Relaxed structures: R-3c LaAlO3(11-20) on Pnma ScAlO3(001)

1 cell of LaAlO3(11-20) on 1 of ScAlO3(001), with [1-10-1] along [100]; the film is strained by −2.2% and −5.0% in the plane and +2.3% along its normal. The learned potential PET-MAD placed the film on the substrate, for up to three pairs of terminations. DFT then relaxed up to 6 Å on each side of the interface, with the rest of the substrate held and the rest of the film rigid, and the same atoms of each slab alone.

The interface (30 Al, 14 La, 90 O and 16 Sc atoms), relaxed in r2SCAN+rVV10:
150
Lattice="5.2235 0 0 0 7.1831 0 0 0 51.2" pbc="T T F"
O 0.851 3.776 6.503
O 0.848 7 6.503
O 2.441 1.795 6.805
Sc 0.343 1.795 7.234
Sc 5.11 5.388 7.18
Al 2.489 0.04 7.355
Al 2.489 3.551 7.354
O 2.974 5.387 7.373
O 4.157 0.437 8.246
O 4.158 3.155 8.245
O 1.626 0.362 8.935
O 1.629 3.233 8.938
O 0.247 5.387 9.177
Sc 2.985 1.796 9.641
Al 5.206 0.008 9.765
Al 5.206 3.584 9.764
Sc 2.223 5.386 9.947
O 4.99 1.796 10.37
O 3.639 4.054 10.733
O 3.639 6.722 10.733
O 1.016 4.051 11.309
O 1.015 6.725 11.309
O 2.387 1.796 11.66
Sc 4.859 5.387 12.141
Al 2.612 0 12.245
Al 2.612 3.592 12.245
Sc 0.365 1.796 12.349
O 2.837 5.387 12.83
O 4.206 0.435 13.186
O 4.206 3.157 13.186
O 1.594 0.435 13.767
O 1.594 3.157 13.767
O 0.225 5.387 14.123
Sc 2.977 1.796 14.604
Al 0 0 14.708
Al 0 3.592 14.708
Sc 2.247 5.387 14.812
O 4.999 1.796 15.293
O 3.63 4.026 15.649
O 3.63 6.748 15.649
O 1.018 4.026 16.23
O 1.018 6.748 16.23
O 2.387 1.796 16.585
Sc 4.859 5.387 17.067
Al 2.612 0 17.171
Al 2.612 3.592 17.171
Sc 0.365 1.796 17.274
O 2.837 5.387 17.756
O 4.206 0.435 18.112
O 4.206 3.157 18.112
O 1.594 0.435 18.692
O 1.594 3.157 18.692
O 0.225 5.387 19.048
Sc 2.977 1.796 19.529
Al 0 0 19.633
Al 0 3.592 19.633
Sc 2.247 5.387 19.737
O 4.999 1.796 20.218
O 3.627 4.042 20.575
O 3.627 6.733 20.575
O 1.018 4.037 21.157
O 1.019 6.738 21.157
O 2.384 1.796 21.485
Sc 4.853 5.387 21.99
Al 2.616 0 22.091
Al 2.616 3.591 22.091
Sc 0.371 1.795 22.204
O 2.844 5.387 22.73
O 4.211 0.403 23.013
O 4.211 3.187 23.013
O 1.619 0.453 23.592
O 1.619 3.139 23.593
O 0.248 5.386 24.001
Sc 2.948 1.796 24.517
Al 0.016 3.596 24.512
Al 0.017 7.178 24.512
Sc 2.318 5.387 24.726
O 4.999 1.795 24.967
O 3.667 3.926 25.617
O 3.67 6.848 25.622
O 1.088 3.899 25.995
O 1.093 6.87 25.987
O 2.558 1.794 26.72
Al 2.502 3.601 27.148
Al 2.499 7.172 27.147
La 5.178 1.795 27.252
La 5.043 5.388 27.282
O 2.549 5.386 27.528
O 3.83 0.189 28.542
O 3.84 3.399 28.525
O 1.249 0.187 28.611
O 1.26 3.405 28.628
O 5.121 5.386 29.754
La 2.505 5.386 29.946
Al 5.138 0.01 29.961
La 2.53 1.793 30.012
Al 5.13 3.579 29.961
O 5.117 1.795 30.199
O 3.797 3.717 31.303
O 1.22 7.056 31.325
O 3.834 7.058 31.345
O 1.183 3.714 31.367
O 2.514 1.795 32.541
La 5.128 1.794 32.687
Al 2.516 3.59 32.713
La 5.128 5.386 32.74
Al 2.515 7.182 32.713
O 2.517 5.386 32.885
O 1.168 0.103 34.039
O 3.862 3.484 34.04
O 3.78 0.104 34.123
O 1.251 3.486 34.123
O 5.126 5.386 35.278
Al 5.127 3.591 35.45
La 2.516 5.386 35.423
Al 5.127 7.181 35.45
La 2.516 1.794 35.477
O 5.128 1.795 35.621
O 3.78 3.695 36.776
O 1.25 7.076 36.777
O 1.168 3.696 36.86
O 3.862 7.077 36.86
O 2.514 1.795 38.014
La 5.128 1.794 38.16
Al 2.516 3.59 38.187
La 5.128 5.386 38.213
Al 2.515 7.182 38.187
O 2.517 5.386 38.358
O 1.168 0.095 39.502
O 1.21 3.49 39.546
O 3.826 3.481 39.545
O 3.786 0.111 39.589
O 5.094 5.386 40.762
La 2.528 1.799 40.931
Al 5.121 3.59 40.93
La 2.534 5.384 40.858
Al 5.114 7.182 40.931
O 5.133 1.794 41.08
O 1.255 3.691 42.199
O 1.274 7.083 42.177
O 3.799 3.666 42.343
O 3.818 7.104 42.37
Al 2.354 3.621 43.633
Al 2.362 7.151 43.626
La 5.157 1.798 43.668
O 2.691 1.797 43.788
La 5.146 5.385 43.774
O 2.729 5.384 44.018
O 0.888 0.027 44.726
O 0.882 3.561 44.741

The strained slab of R-3c LaAlO3(11-20) alone (14 Al, 14 La and 42 O atoms), relaxed in r2SCAN+rVV10:
70
Lattice="5.2235 0 0 0 7.1831 0 0 0 32" pbc="T T F"
O 0.9 3.627 6.709
O 0.897 7.14 6.692
O 2.723 1.79 7.409
La 5.136 1.79 7.604
O 2.688 5.387 7.687
La 5.145 5.386 7.743
Al 2.35 0.032 7.809
Al 2.357 3.554 7.816
O 3.8 0.093 9.081
O 3.819 3.492 9.055
O 1.251 0.118 9.236
O 1.271 3.476 9.26
O 5.127 5.385 10.325
Al 5.114 3.589 10.505
La 2.524 5.388 10.503
Al 5.122 7.182 10.506
La 2.534 1.79 10.566
O 5.091 1.794 10.703
O 3.781 3.713 11.846
O 1.165 3.698 11.939
O 1.207 7.069 11.893
O 3.822 7.061 11.89
O 2.514 1.794 13.091
La 5.127 1.794 13.237
Al 2.515 3.589 13.263
La 5.127 5.385 13.29
Al 2.515 7.181 13.263
O 2.516 5.385 13.435
O 1.167 0.103 14.589
O 3.862 3.483 14.59
O 3.779 0.104 14.673
O 1.25 3.485 14.673
O 5.125 5.385 15.828
La 2.516 1.794 16.027
Al 5.127 3.59 16
La 2.515 5.385 15.974
Al 5.127 7.181 16
O 5.128 1.794 16.172
O 3.779 3.694 17.326
O 1.25 7.075 17.327
O 1.167 3.695 17.41
O 3.862 7.076 17.41
O 2.514 1.794 18.565
La 5.127 1.794 18.711
Al 2.515 3.589 18.737
Al 2.515 7.181 18.737
La 5.127 5.385 18.764
O 2.516 5.385 18.909
O 1.167 0.094 20.052
O 3.785 0.11 20.139
O 1.209 3.489 20.096
O 3.825 3.48 20.096
O 5.093 5.385 21.312
La 2.533 5.383 21.408
La 2.527 1.798 21.481
Al 5.121 3.589 21.48
Al 5.114 7.181 21.481
O 5.133 1.793 21.63
O 1.255 3.69 22.749
O 1.274 7.082 22.727
O 3.798 3.665 22.894
O 3.818 7.104 22.92
La 5.156 1.797 24.218
Al 2.354 3.62 24.183
Al 2.361 7.15 24.176
O 2.691 1.796 24.338
La 5.145 5.385 24.324
O 2.728 5.383 24.568
O 0.887 0.026 25.276
O 0.882 3.56 25.291

The interface (30 Al, 14 La, 90 O and 16 Sc atoms), relaxed in r2SCAN+rVV10:
150
Lattice="5.2235 0 0 0 7.1831 0 0 0 51.84" pbc="T T F"
O 0.848 7 6.75
O 0.851 3.776 6.75
O 2.441 1.795 7.052
Sc 5.11 5.388 7.428
Sc 0.343 1.795 7.481
Al 2.489 0.04 7.602
Al 2.489 3.551 7.602
O 2.974 5.387 7.62
O 4.157 0.437 8.493
O 4.158 3.155 8.492
O 1.626 0.362 9.183
O 1.629 3.233 9.185
O 0.247 5.387 9.424
Sc 2.985 1.796 9.889
Al 5.206 0.008 10.012
Al 5.206 3.584 10.012
Sc 2.223 5.386 10.194
O 4.99 1.796 10.617
O 3.639 4.054 10.981
O 3.639 6.722 10.98
O 1.016 4.051 11.557
O 1.015 6.725 11.556
O 2.387 1.796 11.907
Sc 4.859 5.387 12.388
Al 2.612 0 12.492
Al 2.612 3.592 12.492
Sc 0.365 1.796 12.596
O 2.837 5.387 13.077
O 4.206 0.435 13.433
O 4.206 3.157 13.433
O 1.594 0.435 14.014
O 1.594 3.157 14.014
O 0.225 5.387 14.37
Sc 2.977 1.796 14.851
Al 0 0 14.955
Al 0 3.592 14.955
Sc 2.247 5.387 15.059
O 4.999 1.796 15.54
O 3.63 4.026 15.896
O 3.63 6.748 15.896
O 1.018 4.026 16.477
O 1.018 6.748 16.477
O 2.387 1.796 16.833
Sc 4.859 5.387 17.314
Al 2.612 0 17.418
Al 2.612 3.592 17.418
Sc 0.365 1.796 17.522
O 2.837 5.387 18.003
O 4.206 0.435 18.359
O 4.206 3.157 18.359
O 1.594 0.435 18.939
O 1.594 3.157 18.939
O 0.225 5.387 19.295
Sc 2.977 1.796 19.777
Al 0 0 19.881
Al 0 3.592 19.881
Sc 2.247 5.387 19.984
O 4.999 1.796 20.466
O 3.627 3.995 20.837
O 3.611 6.765 20.787
O 0.973 4.006 21.439
O 1.024 6.729 21.358
O 2.356 1.814 21.761
Sc 4.873 5.446 22.219
Al 2.558 0.011 22.317
Al 2.585 3.578 22.321
Sc 0.311 1.876 22.498
O 2.824 5.397 22.806
O 4.179 0.5 23.204
O 4.138 3.223 23.574
O 1.434 0.51 23.81
O 1.629 3.152 23.914
O 0.138 5.409 24.184
Sc 2.968 1.583 24.669
Sc 2.98 4.978 24.766
Al 5.223 7.108 24.877
Al 0.274 3.691 24.999
O 3.445 6.795 25.36
O 4.917 1.778 25.697
O 4.308 4.401 26.247
O 1.632 4.469 26.188
O 2.127 1.54 26.505
O 0.415 6.734 26.946
Al 0.529 1.378 27.431
Al 0.428 4.888 27.533
La 3.032 6.724 27.612
La 3.069 3.139 27.778
O 0.439 3.101 27.986
O 4.317 1.128 28.841
O 1.752 5.107 28.931
O 4.398 5.121 28.976
O 1.679 1.116 29.061
O 3.064 3.122 30.193
Al 3.047 1.301 30.353
La 0.452 3.11 30.353
Al 3.059 4.937 30.366
La 0.438 6.716 30.4
O 3.075 6.71 30.593
O 4.401 1.441 31.679
O 1.727 4.801 31.698
O 1.792 1.442 31.779
O 4.339 4.793 31.761
O 0.448 6.711 32.935
Al 0.447 1.324 33.107
La 3.058 3.12 33.134
Al 0.447 4.916 33.107
La 3.058 6.711 33.081
O 0.446 3.12 33.279
O 4.324 1.218 34.434
O 1.794 5.02 34.433
O 1.712 1.219 34.517
O 4.406 5.021 34.517
O 3.06 3.12 35.672
Al 3.059 1.324 35.844
La 0.447 3.12 35.818
Al 3.059 4.915 35.844
La 0.446 6.711 35.871
O 3.058 6.711 36.016
O 4.406 1.429 37.17
O 1.712 4.809 37.171
O 1.794 1.429 37.254
O 4.324 4.811 37.254
O 0.448 6.711 38.409
Al 0.447 1.324 38.581
La 3.058 3.12 38.608
Al 0.447 4.916 38.581
La 3.058 6.711 38.554
O 0.446 3.12 38.752
O 4.295 1.222 39.864
O 1.822 5.015 39.862
O 1.69 1.229 40.017
O 4.428 5.011 40.019
O 3.06 3.12 41.168
Al 3.055 1.322 41.32
La 0.446 3.121 41.26
Al 3.061 4.917 41.321
La 0.446 6.713 41.33
O 3.058 6.711 41.459
O 4.462 1.405 42.501
O 1.654 4.832 42.502
O 1.797 1.399 42.861
O 4.318 4.84 42.864
Al 0.233 1.347 44.002
Al 0.66 4.892 44.004
O 0.447 6.712 44.095
La 3.058 6.714 44.064
La 3.057 3.12 44.173
O 0.446 3.119 44.317
O 4.003 1.286 45.135
O 2.11 4.956 45.137

The strained slab of R-3c LaAlO3(11-20) alone (14 Al, 14 La and 42 O atoms), relaxed in r2SCAN+rVV10:
70
Lattice="5.2235 0 0 0 7.1831 0 0 0 32" pbc="T T F"
O 2.099 1.372 6.694
O 4.02 4.881 6.694
O 0.448 6.718 7.532
La 3.059 6.718 7.639
La 3.059 3.126 7.749
Al 0.661 1.308 7.828
O 0.447 3.127 7.754
Al 0.234 4.945 7.828
O 4.314 1.252 8.955
O 1.804 5 8.955
O 1.653 1.246 9.331
O 4.465 5.008 9.331
O 3.06 3.127 10.359
Al 3.058 1.335 10.514
La 0.448 3.127 10.498
Al 3.061 4.918 10.514
La 0.448 6.718 10.556
O 3.059 6.718 10.669
O 4.431 1.429 11.809
O 1.688 4.823 11.809
O 1.824 1.438 11.977
O 4.295 4.816 11.977
O 0.45 6.718 13.091
La 3.06 6.718 13.237
Al 0.448 1.33 13.263
La 3.059 3.126 13.29
Al 0.448 4.923 13.263
O 0.447 3.127 13.435
O 4.325 1.224 14.59
O 1.796 5.027 14.589
O 1.713 1.226 14.673
O 4.407 5.028 14.673
O 3.061 3.127 15.828
Al 3.06 1.331 16
La 0.448 3.126 15.974
Al 3.06 4.922 16
La 0.448 6.718 16.027
O 3.059 6.718 16.172
O 4.407 1.435 17.326
O 1.713 4.816 17.327
O 1.796 1.436 17.41
O 4.325 4.818 17.41
O 0.45 6.718 18.565
Al 0.448 1.33 18.737
Al 0.448 4.923 18.737
La 3.06 6.718 18.71
La 3.059 3.126 18.764
O 0.447 3.127 18.908
O 4.297 1.228 20.02
O 1.823 5.022 20.018
O 1.692 1.236 20.173
O 4.429 5.018 20.175
O 3.061 3.126 21.324
La 0.447 3.128 21.416
Al 3.056 1.328 21.476
Al 3.062 4.924 21.477
La 0.447 6.72 21.485
O 3.059 6.718 21.615
O 4.463 1.412 22.657
O 1.655 4.839 22.658
O 1.798 1.405 23.017
O 4.319 4.847 23.02
Al 0.234 1.354 24.158
Al 0.661 4.899 24.16
La 3.059 6.72 24.22
La 3.058 3.127 24.329
O 0.448 6.718 24.251
O 0.447 3.125 24.473
O 4.004 1.293 25.291
O 2.111 4.963 25.293

The interface (30 Al, 14 La, 90 O and 16 Sc atoms), relaxed in r2SCAN+rVV10:
150
Lattice="5.2235 0 0 0 7.1831 0 0 0 51.84" pbc="T T F"
O 0.851 3.776 6.748
O 0.848 7 6.747
O 2.441 1.795 7.05
Sc 5.11 5.388 7.425
Sc 0.343 1.795 7.479
Al 2.489 0.04 7.599
Al 2.489 3.551 7.599
O 2.974 5.387 7.617
O 4.157 0.437 8.491
O 4.158 3.155 8.49
O 1.626 0.362 9.18
O 1.629 3.233 9.182
O 0.247 5.387 9.421
Sc 2.985 1.796 9.886
Al 5.206 0.008 10.009
Al 5.206 3.584 10.009
Sc 2.223 5.386 10.191
O 4.99 1.796 10.615
O 3.639 4.054 10.978
O 3.639 6.722 10.977
O 1.016 4.051 11.554
O 1.015 6.725 11.554
O 2.387 1.796 11.905
Sc 4.859 5.387 12.386
Al 2.612 0 12.49
Al 2.612 3.592 12.49
Sc 0.365 1.796 12.594
O 2.837 5.387 13.075
O 4.206 0.435 13.431
O 4.206 3.157 13.431
O 1.594 0.435 14.011
O 1.594 3.157 14.011
O 0.225 5.387 14.367
Sc 2.977 1.796 14.849
Al 0 0 14.953
Al 0 3.592 14.953
Sc 2.247 5.387 15.056
O 4.999 1.796 15.538
O 3.63 4.026 15.893
O 3.63 6.748 15.893
O 1.018 4.026 16.474
O 1.018 6.748 16.474
O 2.387 1.796 16.83
Sc 4.859 5.387 17.311
Al 2.612 0 17.415
Al 2.612 3.592 17.415
Sc 0.365 1.796 17.519
O 2.837 5.387 18
O 4.206 0.435 18.356
O 4.206 3.157 18.356
O 1.594 0.435 18.937
O 1.594 3.157 18.937
O 0.225 5.387 19.293
Sc 2.977 1.796 19.774
Al 0 0 19.878
Al 0 3.592 19.878
Sc 2.247 5.387 19.982
O 4.999 1.796 20.463
O 3.611 4.009 20.784
O 3.627 6.78 20.834
O 1.023 4.046 21.355
O 0.973 6.769 21.436
O 2.356 1.777 21.759
Sc 4.874 5.329 22.218
Al 2.586 0.013 22.318
Al 2.558 3.581 22.314
Sc 0.311 1.717 22.494
O 2.825 5.377 22.803
O 4.179 3.093 23.202
O 4.137 0.369 23.568
O 1.434 3.081 23.806
O 1.632 0.438 23.913
O 0.141 5.363 24.182
Sc 2.968 2.008 24.665
Sc 2.974 5.796 24.764
Al 5.221 3.665 24.875
Al 0.271 7.084 24.994
O 3.443 3.98 25.358
O 4.915 1.813 25.696
O 1.629 6.302 26.191
O 4.304 6.378 26.24
O 2.125 2.049 26.497
O 0.411 4.039 26.943
Al 0.529 2.213 27.427
Al 0.42 5.886 27.531
La 3.026 4.051 27.61
La 3.064 0.453 27.775
O 0.433 0.491 27.983
O 4.315 2.464 28.855
O 1.739 5.67 28.944
O 1.678 2.481 29.041
O 4.385 5.65 28.958
O 3.056 0.47 30.189
Al 3.032 2.291 30.35
La 0.445 0.484 30.352
La 0.431 4.058 30.397
Al 3.061 5.838 30.363
O 3.068 4.065 30.593
O 1.75 2.146 31.736
O 4.36 2.152 31.716
O 1.756 5.973 31.736
O 4.369 5.986 31.717
O 0.442 4.064 32.932
La 3.051 0.472 33.131
Al 0.44 2.268 33.104
La 3.052 4.064 33.078
Al 0.44 5.859 33.104
O 0.439 0.472 33.276
O 1.788 2.373 34.43
O 4.317 5.753 34.432
O 4.399 2.373 34.514
O 1.705 5.755 34.515
O 3.054 0.472 35.669
La 0.44 0.472 35.815
Al 3.052 2.268 35.841
Al 3.052 5.86 35.841
La 0.44 4.064 35.868
O 3.051 4.064 36.013
O 1.705 2.162 37.169
O 4.4 5.964 37.167
O 4.317 2.163 37.252
O 1.788 5.965 37.251
O 0.442 4.064 38.406
La 3.051 0.472 38.605
Al 0.44 2.268 38.578
La 3.052 4.064 38.552
Al 0.44 5.859 38.578
O 0.439 0.472 38.75
O 4.322 2.376 39.898
O 1.782 5.751 39.896
O 1.716 2.363 39.978
O 4.388 5.764 39.98
O 3.052 0.472 41.16
La 0.439 0.473 41.259
Al 3.056 2.27 41.316
La 0.439 4.065 41.324
Al 3.046 5.857 41.317
O 3.053 4.064 41.463
O 4.446 2.179 42.513
O 1.654 5.947 42.513
O 1.78 2.191 42.844
O 4.32 5.937 42.85
Al 0.223 2.244 44.006
Al 0.656 5.884 44.007
O 0.439 4.062 44.095
La 3.05 4.064 44.06
La 3.05 0.475 44.169
O 0.441 0.473 44.324
O 3.99 2.309 45.138
O 2.11 5.821 45.139

The strained slab of R-3c LaAlO3(11-20) alone (14 Al, 14 La and 42 O atoms), relaxed in r2SCAN+rVV10:
70
Lattice="5.2235 0 0 0 7.1831 0 0 0 32" pbc="T T F"
O 2.099 2.219 6.689
O 4.008 5.895 6.69
O 0.442 4.058 7.522
La 3.054 4.057 7.641
O 0.442 0.466 7.751
La 3.054 0.466 7.751
Al 0.66 2.285 7.822
Al 0.224 5.83 7.822
O 4.319 2.342 8.97
O 1.788 5.774 8.97
O 1.657 2.353 9.316
O 4.451 5.761 9.315
O 3.055 0.466 10.353
La 0.442 0.466 10.499
Al 3.043 2.257 10.516
Al 3.064 5.857 10.516
La 0.442 4.057 10.555
O 3.053 4.057 10.676
O 4.391 2.163 11.849
O 1.717 5.953 11.849
O 1.783 2.146 11.938
O 4.326 5.967 11.938
O 0.444 4.057 13.091
La 3.054 4.057 13.237
La 3.054 0.465 13.29
Al 0.443 2.262 13.263
Al 0.443 5.853 13.263
O 0.442 0.466 13.435
O 1.79 2.366 14.589
O 4.319 5.747 14.591
O 4.402 2.367 14.673
O 1.708 5.748 14.673
O 3.056 0.466 15.828
La 0.442 0.465 15.974
Al 3.054 2.261 16
La 0.442 4.057 16.027
Al 3.054 5.853 16
O 3.053 4.057 16.172
O 1.708 2.155 17.327
O 4.402 5.958 17.326
O 4.319 2.157 17.41
O 1.79 5.958 17.41
O 0.444 4.057 18.565
Al 0.443 2.262 18.737
La 3.054 4.057 18.711
Al 0.443 5.853 18.737
La 3.054 0.465 18.764
O 0.442 0.466 18.909
O 1.719 2.356 20.136
O 4.324 2.37 20.057
O 1.785 5.744 20.055
O 4.39 5.757 20.139
O 3.054 0.465 21.318
La 0.441 0.467 21.418
Al 3.058 2.263 21.475
La 0.442 4.058 21.483
Al 3.048 5.851 21.476
O 3.056 4.057 21.622
O 4.448 2.172 22.672
O 1.656 5.94 22.672
O 1.783 2.184 23.003
O 4.322 5.93 23.009
Al 0.225 2.237 24.165
La 3.052 4.058 24.219
Al 0.658 5.877 24.166
La 3.053 0.468 24.328
O 0.441 4.056 24.253
O 0.444 0.466 24.483
O 3.992 2.302 25.297
O 2.112 5.814 25.297
